Relaxed point defects in Ge2SiSe4Br4 (P2221)

Each is one defect in a periodic cell, named by the atoms that it adds and removes. Nearby atoms may have rearranged, and its site needn't be the most stable one. Unless it was free, the lattice is the bulk crystal's, which may come from another functional.

S in place of one Br atom (Br23Ge12SSe24Si6, charge -1), loosely relaxed in r2SCAN+rVV10:
66
Lattice="0 10.08 0 0 0 11.3153 18.4578 0 0" pbc="T T T"
Ge 6.496 0.021 0.009
Ge 9.579 0.02 0.024
Ge 12.67 0.015 0.008
Se 1.902 8.517 0.907
Se 14.206 8.623 1.043
Se 8.043 8.639 1.067
Br 5.008 6.558 1.437
Br 11.15 6.569 1.439
Br 17.369 6.572 1.419
Se 4.931 1.042 1.463
Se 17.306 0.963 1.462
Se 11.121 1.061 1.484
Br 1.439 4.041 1.623
Br 7.536 4.041 1.68
Br 13.694 4.063 1.679
Si 0.038 5.259 2.792
Si 6.145 5.289 2.832
Si 12.306 5.304 2.831
Br 17.079 3.983 3.865
Br 4.751 4.045 3.973
Br 10.896 4.062 3.966
Se 1.209 0.983 4.113
Se 7.338 1.08 4.22
Se 13.495 1.056 4.214
Br 1.167 6.477 4.235
Br 7.318 6.535 4.223
Br 13.457 6.551 4.231
Se 10.405 8.635 4.649
Se 4.281 8.632 4.652
Se 16.551 8.622 4.69
Ge 2.706 0.019 5.659
Ge 5.781 0.049 5.705
Ge 8.876 0.032 5.681
Ge 11.962 0.03 5.684
Ge 15.063 0.066 5.727
Ge 18.108 0.056 5.654
Se 4.221 1.525 6.702
Se 10.406 1.515 6.703
Se 16.619 1.604 6.668
S 0.904 3.145 7.136
Br 7.325 3.596 7.115
Br 13.453 3.587 7.116
Se 1.181 9.025 7.098
Se 7.349 9.072 7.156
Se 13.481 9.076 7.161
Br 17.056 5.923 7.347
Br 4.785 6.096 7.357
Br 10.913 6.091 7.363
Si 0.032 4.489 8.351
Si 6.159 4.846 8.508
Si 12.314 4.849 8.511
Br 1.408 5.884 9.483
Br 7.56 6.084 9.663
Br 13.703 6.094 9.654
Se 4.995 9.045 9.833
Se 17.244 9.006 9.795
Br 5.023 3.578 9.902
Br 11.158 3.592 9.91
Se 11.104 9.048 9.865
Br 17.224 3.572 10.005
Se 1.899 1.463 10.228
Se 8.053 1.501 10.308
Se 14.206 1.492 10.296
Ge 0.363 10.045 11.242
Ge 3.408 10.068 11.278
Ge 15.752 10.072 11.29

S in place of one Br atom (Br23Ge12SSe24Si6, charge +1), relaxed in r2SCAN+rVV10:
66
Lattice="0 10.08 0 0 0 11.3153 18.4578 0 0" pbc="T T T"
Ge 0.263 0.304 0.1
Ge 3.356 0.031 0.209
Se 14.209 8.668 0.847
Se 8.035 8.524 0.973
Se 11.028 1.046 1.259
Se 17.06 1.45 1.338
Br 11.11 6.49 1.276
Br 5.019 6.441 1.367
Se 1.648 8.919 1.416
Se 5.024 1.043 1.523
Br 7.592 3.959 1.519
Br 13.649 3.992 1.455
Br 1.574 4.291 1.737
Si 12.256 5.204 2.646
Si 6.226 5.184 2.715
Br 16.965 4.623 3.558
Si 0.691 4.534 3.728
Se 13.433 1.029 3.848
Se 1.36 1.182 3.828
Br 10.884 3.934 3.791
Br 4.876 3.932 3.911
Se 7.432 1.06 4.077
Br 7.386 6.443 4.103
Br 13.421 6.436 4.058
Se 16.656 8.548 4.188
Se 10.43 8.555 4.422
Se 4.321 8.563 4.458
Br 1.419 6.347 4.741
S 1.382 3.036 5.105
Ge 15.044 10.042 5.181
Ge 18.079 10.071 5.263
Ge 12.001 10.025 5.416
Ge 8.951 10.025 5.526
Ge 2.881 10.056 5.522
Ge 5.898 10.057 5.493
Se 16.568 1.54 6.11
Se 4.336 1.442 6.584
Se 10.508 1.385 6.565
Se 13.66 8.988 6.779
Se 1.143 9.27 6.89
Br 7.334 3.556 7.039
Br 13.387 3.598 6.958
Se 7.376 8.97 6.964
Br 10.751 6.032 7.108
Br 4.763 6.052 7.227
Br 16.871 6.492 7.538
Si 12.138 4.825 8.302
Si 6.15 4.819 8.403
Br 18.122 3.363 8.643
Si 17.924 5.488 9.188
Br 1.486 6.337 9.438
Br 13.472 6.115 9.464
Br 7.508 6.093 9.555
Br 10.99 3.543 9.679
Se 11.049 8.95 9.7
Br 4.971 3.566 9.782
Se 17.352 9.314 9.823
Se 14.076 1.483 10.034
Se 4.729 8.91 10.013
Se 7.9 1.322 10.115
Se 1.973 1.575 10.4
Br 16.816 5.604 11.073
Ge 12.583 10.066 11.125
Ge 15.656 0.178 11.184
Ge 9.502 10.003 11.155
Ge 6.437 9.966 11.304

S in place of one Br atom (Br23Ge12SSe24Si6, atomic moments summing to 0.6 μB), loosely relaxed in r2SCAN+rVV10:
66
Lattice="0 10.08 0 0 0 11.3153 18.4578 0 0" pbc="T T T"
Ge 6.508 0.094 0.049
Ge 15.734 10.071 0.016
Ge 12.66 0.038 0.055
Ge 9.58 0.09 0.074
Se 1.919 8.531 0.872
Se 14.195 8.634 1.093
Se 8.041 8.721 1.129
Br 17.401 6.517 1.291
Se 17.328 0.973 1.459
Se 4.883 1.108 1.452
Se 11.143 1.125 1.52
Br 5.066 6.593 1.465
Br 11.089 6.613 1.493
Br 1.41 3.954 1.651
Br 7.523 4.017 1.722
Br 13.638 4.11 1.681
Si 18.424 5.2 2.735
Si 6.181 5.316 2.873
Si 12.256 5.338 2.859
Br 16.903 3.992 3.758
Br 4.751 4.125 4.035
Br 10.883 4.074 4.012
Se 1.227 0.786 4.123
Se 13.575 1.2 4.237
Br 1.048 6.408 4.222
Br 7.401 6.543 4.241
Se 7.335 1.162 4.265
Br 13.42 6.574 4.265
Se 4.4 8.596 4.655
Se 16.496 8.562 4.653
Se 10.462 8.773 4.663
Ge 18.194 9.858 5.647
Ge 5.835 0.063 5.74
Ge 8.915 0.149 5.708
Ge 15.065 0.071 5.683
Ge 11.993 0.178 5.702
Ge 2.779 9.969 5.676
Se 4.19 1.465 6.736
Se 10.444 1.64 6.736
Se 16.823 1.38 6.826
S 0.416 3.007 6.802
Br 7.33 3.603 7.126
Se 1.273 8.781 7.085
Br 13.481 3.643 7.157
Se 7.426 9.161 7.205
Se 13.506 9.175 7.178
Br 16.872 5.916 7.35
Br 4.905 6.193 7.377
Br 10.937 6.157 7.37
Si 18.219 4.381 8.21
Si 6.235 4.891 8.536
Si 12.32 4.913 8.535
Br 1.555 5.395 9.014
Br 7.66 6.084 9.7
Br 13.699 6.167 9.687
Se 17.218 8.987 9.826
Br 17.144 3.463 9.929
Br 5.042 3.641 9.904
Br 11.168 3.65 9.926
Se 5.047 9.079 9.85
Se 11.089 9.1 9.907
Se 1.879 1.441 10.163
Se 14.208 1.507 10.341
Se 8.063 1.572 10.347
Ge 3.425 0.01 11.244
Ge 0.363 10.039 11.227
